Relaxed crystal structures

HfZrC2 (P4/mmm), relaxed in PBEsol:
{"group": "P4/mmm", "cell": {"a": 3.279, "c": 4.638}, "sites": [["Hf", "1a", 0, 0, 0], ["Zr", "1d", 0.5, 0.5, 0.5], ["C", "1b", 0, 0, 0.5], ["C", "1c", 0.5, 0.5, 0]]}
